Relaxed structures: amorphous Hf50Ti30Sr20 oxide

A learned potential made each cell by melting and quenching, and DFT then relaxed it at 0 K.

A cell of the glass, with its volume free (Hf18O65Sr7Ti11), relaxed in r2SCAN+rVV10:
101
Lattice="10.8441 0 0 0 10.8441 0 0 0 10.8441" pbc="T T T"
O 9.904 2.928 0.039
Hf 5.359 3.258 0.038
O 0.12 6.233 0.148
O 3.511 9.899 0.181
Hf 1.873 5.185 0.359
O 5.618 6.991 0.684
Ti 5.145 10.616 0.665
O 9.206 9.009 0.871
O 3.838 4.463 0.988
O 2.875 6.877 0.957
O 1.065 8.845 0.974
Hf 0.742 2.148 1.065
Hf 7.315 8.021 1.136
O 10.483 0.338 1.426
Ti 8.587 2.52 1.39
Hf 10.472 7.519 1.622
O 2.507 1.652 1.831
O 7.984 4.069 1.828
O 8.568 6.608 1.923
O 5.245 2.626 2.003
O 1.288 4.079 1.978
Ti 4.445 6.307 2.13
O 7.703 1.178 2.33
O 5.007 10.627 2.477
O 10.217 2.454 2.645
O 7.288 9.406 2.629
Hf 3.326 3.264 2.748
Hf 9.036 10.406 2.676
O 5.827 5.4 2.819
Sr 2.576 9.989 2.785
O 0.531 6.441 3.006
O 4.522 7.901 3.024
O 10.166 8.776 3.345
O 3.274 5.327 3.443
Ti 6.05 1.859 3.535
Hf 7.657 5.33 3.558
Ti 0.535 4.71 3.762
Hf 5.742 9.173 3.99
O 9.637 4.612 4.074
O 7.135 7.454 4.125
O 6.994 3.183 4.222
Ti 0.038 1.625 4.269
O 4.268 2.431 4.344
O 1.674 3.226 4.264
O 9.554 0.348 4.437
O 1.539 0.681 4.392
O 2.177 8.087 4.557
O 6.277 0.378 4.759
Hf 0.128 7.631 4.791
O 3.902 9.981 5.051
Hf 3.01 6.287 5.203
O 0.996 5.73 5.358
O 7.371 5.354 5.626
O 4.888 6.67 5.805
O 9.499 6.868 5.885
Hf 2.373 2.128 5.957
O 0.045 2.231 5.965
O 6.049 8.928 6.046
Sr 5.502 3.943 6.139
Hf 7.523 7.338 6.077
Ti 2.457 9.423 6.228
O 0.598 8.844 6.317
Sr 9.041 3.839 6.407
O 3.146 4.461 6.375
Hf 5.288 0.028 6.508
O 4.196 1.644 6.843
O 1.912 0.238 6.876
Sr 10.122 10.707 6.911
O 2.759 7.499 6.994
O 8.523 8.821 7.192
Ti 4.611 7.708 7.35
O 4.005 9.605 7.566
O 6.996 2.916 7.748
O 1.834 2.868 7.83
Sr 0.309 6.871 7.964
O 6.482 7.4 7.987
O 6.686 0.107 8.106
O 4.705 5.665 8.199
O 9.342 1.853 8.255
Ti 3.21 4.537 8.275
O 10.172 4.6 8.46
Ti 7.599 1.71 8.804
Hf 7.558 9.17 8.852
Hf 0.135 2.88 8.953
Sr 3.078 0.971 9.065
O 2.212 5.781 9.241
O 4.129 3.34 9.275
O 1.096 8.915 9.261
O 4.347 7.765 9.366
O 9.148 10.226 9.351
Ti 5.821 6.521 9.63
O 0.768 0.965 10.024
O 7.72 7.385 10.046
O 6.347 4.87 10.13
O 1.542 3.367 10.383
Hf 2.649 8.246 10.357
O 5.037 1.252 10.521
Sr 8.771 5.113 10.484
Hf 10.746 10.061 10.523
O 7.378 2.402 10.557
O 6.504 9.614 10.769

A cell of the glass, with its volume free (Hf18O65Sr7Ti11), relaxed in r2SCAN+rVV10:
101
Lattice="10.9335 0 0 0 10.9335 0 0 0 10.9335" pbc="T T T"
Hf 1.149 0.583 0.129
O 10.046 0.893 0.135
Ti 8.302 5.267 0.052
Hf 6.027 3.299 0.157
Hf 0.144 7.911 0.188
O 3.803 5.771 0.427
O 0.806 9.68 0.518
O 3.176 0.13 0.727
O 9.163 7.081 0.703
O 0.828 5.904 0.917
O 6.766 4.999 1.078
O 8.25 9.861 1.225
O 7.405 2.098 1.424
O 9.337 4.582 1.425
Sr 2.528 3.827 1.572
O 3.117 8.094 1.585
O 5.494 10.41 1.554
Hf 8.887 0.698 1.711
O 0.994 1.84 1.686
O 4.8 2.863 1.692
O 6.829 7.854 1.659
Ti 10.087 6.082 2.202
O 0.132 7.835 2.312
Sr 5.174 6.341 2.492
Hf 3.481 10.008 2.533
Hf 5.753 1.344 2.625
Ti 6.882 9.267 2.784
Hf 1.911 7.156 3.107
O 10.101 0.137 3.159
O 7.473 0.221 3.333
Ti 0.717 1.587 3.428
Sr 7.89 4.074 3.43
O 0.422 5.538 3.439
O 2.964 5.53 3.356
O 1.826 10.928 3.496
O 8.951 6.307 3.64
O 5.203 8.845 3.593
O 4.359 0.416 3.74
O 2.017 2.925 3.805
O 10.189 2.71 3.864
O 6.086 2.434 4.233
O 2.736 8.774 4.161
O 7.846 8.82 4.247
O 6.016 5.242 4.394
Hf 9.024 10.371 4.719
Hf 1.582 4.592 4.929
Hf 10.244 6.745 5.116
O 10.454 8.919 5.057
O 1.326 6.899 5.197
Hf 1.282 9.908 5.268
O 0.302 0.694 5.447
Sr 3.545 1.976 5.419
Hf 4.724 9.127 5.535
O 8.703 1.074 5.803
O 10.508 4.843 5.803
Hf 10.121 2.62 5.903
O 4.379 7.229 5.934
Hf 6.898 1.998 5.975
O 8.198 3.506 5.993
O 3.203 4.709 6.035
Hf 5.103 5.298 6.034
O 6.054 10.769 5.978
O 1.253 2.963 6.226
O 3.098 10.201 6.364
O 5.375 3.128 6.823
O 9.753 7.212 7.064
O 8.568 9.864 7.241
O 6.42 5.919 7.437
Sr 2.268 7.004 7.449
O 5.82 8.697 7.438
O 0.834 9.368 7.391
Ti 6.758 10.305 7.72
Sr 8.708 5.084 7.8
Ti 10.021 8.842 7.81
O 6.816 1.328 7.935
O 3.196 1.89 7.901
O 10.293 2.679 7.973
Ti 2.764 10.724 8.219
Hf 1.365 2.883 8.268
O 1.418 4.913 8.308
O 4.687 0.086 8.455
Ti 5.005 2.147 8.492
Ti 5.843 7.172 8.599
O 4.16 6.678 8.875
O 1.345 0.786 9.056
Sr 8.703 1.612 9.342
O 4.84 3.623 9.498
O 3.074 9.528 9.481
O 9.741 8.648 9.612
O 6.994 9.988 9.599
O 7.364 6.723 9.719
O 10.018 5.418 9.803
O 7.783 3.81 9.944
O 1.652 7.154 9.909
Ti 0.816 5.157 10.06
O 5.675 1.399 10.307
O 1.269 3.361 10.317
O 5.291 8.327 10.453
Hf 4.867 10.401 10.457
Ti 3.509 7.283 10.637
Hf 7.65 8.418 10.853

A cell of the glass, with its volume free (Hf18O63Sr7Ti10), relaxed in r2SCAN+rVV10:
98
Lattice="10.6807 0 0 0 10.6807 0 0 0 10.6807" pbc="T T T"
O 1.843 0.606 0.01
O 2.258 3.228 0.188
Hf 0.47 1.984 0.468
Sr 1.451 8.273 0.491
O 9.41 9.262 0.595
Ti 5.738 10.53 0.743
Sr 7.88 2.373 1.028
Sr 8.032 7.192 0.97
O 5.89 8.745 1.128
O 0.994 5.609 1.172
O 5.797 3.846 1.668
O 9.986 1.189 1.959
O 7.485 0.085 2.091
O 5.091 1.01 2.091
O 3.686 6.609 2.134
O 8.575 4.473 2.208
O 0.68 3.202 2.281
O 3.333 9.221 2.258
Sr 3.459 2.821 2.537
Ti 4.813 8.004 2.476
Hf 9.417 10.026 2.522
O 9.926 6.67 2.597
Ti 10.411 4.863 2.666
O 6.38 6.655 2.713
O 0.501 9.062 2.88
O 1.757 0.736 3.104
Hf 6.705 4.597 3.208
Ti 6.34 0.674 3.375
O 7.052 2.389 3.646
Ti 2.231 9.73 3.558
O 5.844 9.52 3.799
Hf 0.329 1.96 3.942
O 1.197 5.645 3.919
O 8.594 8.659 3.961
Hf 3.154 6.273 4.14
O 4.594 4.721 4.198
Hf 10.667 7.39 4.333
O 9.738 0.351 4.384
O 10.058 3.762 4.444
O 4.658 7.641 4.365
O 8.116 5.94 4.48
O 2.12 2.791 4.614
Hf 6.851 7.48 4.6
O 1.929 8.022 4.613
O 4.912 1.406 5.124
O 7.079 0.369 5.231
O 3.14 10.354 5.173
O 6.823 4.095 5.306
Ti 6.846 2.215 5.682
Hf 5.183 9.961 5.745
Hf 8.816 4.571 5.847
Hf 8.713 9.944 5.786
O 10.238 6.082 5.934
Hf 3.013 1.684 6.024
O 10.181 8.578 6.1
O 3.338 5.91 6.15
O 6.15 6.416 6.182
O 0.794 1.408 6.281
O 8.539 2.342 6.316
Hf 5.006 4.655 6.34
O 7.023 8.747 6.271
Sr 1.359 4.486 6.362
O 3.482 3.364 6.898
O 4.14 8.652 6.972
Sr 1.617 9.486 6.955
O 5.993 2.912 7.202
O 8.378 5.812 7.536
O 1.395 7.026 7.455
O 9.162 0.009 7.586
O 5.675 0.268 7.599
O 9.929 3.847 7.617
Hf 10.17 1.814 7.8
Hf 10.109 7.186 7.758
O 3.045 0.616 7.944
Hf 3.269 6.897 8.028
Hf 6.742 7.035 8.076
O 5.013 5.709 8.204
O 8.451 8.227 8.669
Ti 6.126 1.845 8.782
O 1.213 2.346 8.81
Hf 4.458 9.673 8.772
O 0.176 8.943 8.946
Hf 8.777 4.606 9.22
O 5.737 8.279 9.213
O 2.907 8.489 9.238
O 7.567 2.975 9.294
O 10.38 5.981 9.426
Ti 9.373 9.767 9.42
Ti 2.802 1.644 9.538
O 4.649 2.496 9.544
O 2.566 5.662 9.514
O 9.856 0.977 9.769
O 7.267 5.824 9.826
O 6.83 0.571 10.139
Ti 1.148 4.828 10.334
O 4.247 0.081 10.423
O 10.107 3.65 10.502
Sr 4.803 4.858 10.461

A cell of the glass, with its volume free (Hf18O65Sr7Ti11), relaxed in r2SCAN+rVV10:
101
Lattice="10.9419 0 0 0 10.9419 0 0 0 10.9419" pbc="T T T"
O 10.009 6.438 0.022
Hf 1.364 9.5 0.028
Ti 9.29 10.073 0.042
O 2.71 7.963 0.132
Ti 10.117 4.673 0.262
O 6.989 6.946 0.409
O 5.931 3.287 0.493
O 8.188 4.521 0.665
O 10.621 8.809 0.783
O 7.679 9.683 0.788
O 9.948 2.614 0.952
O 4.596 0.894 1.145
O 1.726 2.061 1.2
Ti 0.112 1.316 1.522
Hf 6.151 5.272 1.452
O 7.42 1.488 1.56
Sr 2.271 4.544 1.775
O 9.708 0.02 1.931
Hf 10.489 7.106 1.9
O 10.605 4.984 1.996
O 2.12 9.727 1.964
O 4.303 6.094 2.06
Hf 3.367 7.837 2.074
Hf 6.997 8.233 2.073
Hf 5.579 2.234 2.338
O 1.511 6.907 2.393
O 5.077 8.913 2.549
O 8.927 8.063 2.68
O 3.628 2.76 2.982
O 6.397 3.932 3.029
O 6.919 6.444 2.98
Hf 8.28 0.469 3.208
O 0.918 0.811 3.37
Sr 8.927 4.371 3.744
O 7.301 9.602 3.747
O 6.267 1.001 3.808
Ti 1.642 9.984 3.761
O 0.307 8.787 3.862
Ti 2.639 1.821 4.148
O 3.398 0.081 4.165
O 9.233 2.016 4.167
O 10.267 6.566 4.214
O 2.83 8.236 4.185
Hf 5.281 10.149 4.264
O 1.756 5.11 4.399
Ti 1.137 6.804 4.421
Hf 9.266 8.6 4.659
O 9.386 10.64 4.844
O 1.086 2.583 5.144
Ti 10.693 1.249 5.286
Sr 6.331 5.912 5.331
O 3.517 2.504 5.624
O 5.253 8.491 5.593
O 1.058 10.723 5.657
O 3.97 5.687 5.77
O 7.968 7.729 5.852
O 5.532 0.048 6.098
Hf 2.59 4.248 6.095
O 7.895 4.073 6.218
O 1.488 7.166 6.233
Hf 3.48 7.583 6.204
Sr 7.512 1.514 6.368
O 10.28 8.644 6.663
O 9.972 1.706 6.966
O 2.833 9.369 7.131
Ti 6.054 9.478 7.138
Ti 0.914 9.512 7.198
Sr 3.452 0.834 7.422
O 7.696 10.147 7.398
O 1.237 4.497 7.574
Hf 8.602 8.215 7.8
O 3.64 3.905 8.004
Hf 8.137 4.483 8.099
O 3.994 7.148 8.136
O 9.036 6.262 8.172
O 0.423 10.855 8.188
O 6.649 7.934 8.267
O 4.944 10.03 8.43
O 6.36 5.284 8.467
Sr 0.396 6.499 8.668
Hf 10.457 1.495 8.97
O 7.05 2.862 9.024
O 1.351 8.624 9.048
O 1.502 2.105 9.187
Ti 2.032 3.829 9.153
Hf 3.5 8.731 9.18
O 4.623 1.728 9.376
O 9.549 3.458 9.433
Hf 5.141 3.768 9.422
O 9.295 9.079 9.494
Ti 5.952 6.943 9.78
O 8.751 0.823 10.012
O 2.861 10.618 10.065
O 0.947 4.723 10.363
O 5.113 8.422 10.427
Sr 6.076 10.831 10.35
O 3.323 3.586 10.572
O 5.048 5.525 10.554
O 0.17 0.303 10.802
Hf 3.211 1.507 10.84
Hf 7.97 2.639 10.915

A cell of the glass, with its volume free (Hf18O65Sr7Ti11), relaxed in r2SCAN+rVV10:
101
Lattice="10.8907 0 0 0 10.8907 0 0 0 10.8907" pbc="T T T"
O 8.381 0.796 0.006
O 6.059 1.947 0.014
O 10.524 9.619 0.121
O 10.415 4.197 0.526
Hf 1.529 3.683 0.587
Hf 4.165 1.821 0.65
O 2.653 7.178 0.78
Ti 6.997 8.768 0.978
O 5.524 4.484 1.113
O 5.458 7.739 1.138
Sr 3.68 9.425 1.065
O 1.439 10.818 1.296
O 8.256 2.979 1.359
Hf 4.356 6.136 1.468
O 10.713 7.337 1.542
Hf 7.178 1.179 1.663
O 8.462 5.475 1.764
O 2.669 2.291 1.905
O 2.462 4.882 1.911
Ti 0.149 9.452 1.911
O 7.788 10.185 2.034
Ti 9.74 4.04 2.249
O 5.129 0.574 2.282
O 0.131 2.657 2.281
Ti 6.871 4.437 2.281
O 7.711 7.814 2.48
Hf 1.476 6.567 2.601
O 1.706 8.683 2.646
Ti 1.252 1.199 2.83
Ti 9.234 7.033 2.825
O 10.619 0.118 3.076
O 6.154 2.852 3.06
O 10.785 5.273 3.124
O 3.524 6.786 3.209
O 9.976 8.742 3.414
O 6.069 5.692 3.461
O 8.114 1.277 3.588
O 4.518 8.85 3.808
O 2.584 0.024 3.926
O 8.329 3.995 3.915
Hf 8.666 10.232 3.948
Sr 3.802 3.27 4.198
Hf 5.143 10.667 4.212
O 1.493 2.15 4.471
Hf 2.555 8.863 4.468
O 9.057 6.669 4.62
Ti 7.201 2.542 4.732
Ti 4.826 6.928 4.701
O 1.436 7.031 4.706
O 6.845 9.923 4.694
Hf 7.525 5.575 5.234
Sr 10.464 3.527 5.258
O 4.004 5.389 5.29
O 5.625 1.469 5.353
O 6.469 3.887 5.817
O 6.301 7.042 5.837
O 9.389 10.166 5.841
Hf 1.91 0.744 5.939
O 3.65 7.844 5.97
O 3.903 10.513 6.023
O 1.484 9.581 6.053
O 8.388 2.167 6.172
Sr 10.457 7.925 6.231
Hf 2.432 6.047 6.39
O 1.071 4.705 6.515
O 3.278 2.17 6.59
O 0.211 1.598 6.755
O 8.633 5.009 6.777
Ti 4.784 1.16 7.034
Hf 9.4 0.635 7.254
O 1.73 7.409 7.743
Hf 2.965 9.22 7.711
Hf 7.567 3.608 7.785
O 2.232 0.237 8.101
O 3.371 5.121 8.064
Sr 6.412 8.113 8.145
O 5.817 2.241 8.164
Sr 1.667 3.184 8.242
O 5.263 10.618 8.163
O 7.975 10.156 8.429
O 6.216 4.912 8.582
O 9.764 7.963 8.565
O 8.365 1.827 8.667
O 4.152 7.959 8.711
O 10.503 10.704 8.75
Ti 4.604 4.505 9.237
Hf 6.685 0.606 9.424
O 8.764 4.11 9.384
Ti 9.332 9.345 9.521
Hf 2.593 6.885 9.635
O 2.057 9.005 9.7
Hf 1.273 10.838 10.025
O 1.429 5.203 10.067
O 0.522 2.071 10.252
O 3.379 3.263 10.286
O 4.297 5.893 10.301
Sr 9.668 6.175 10.279
O 3.292 0.488 10.536
Hf 9.352 2.541 10.453
O 8.043 8.192 10.503
O 6.133 10.133 10.859
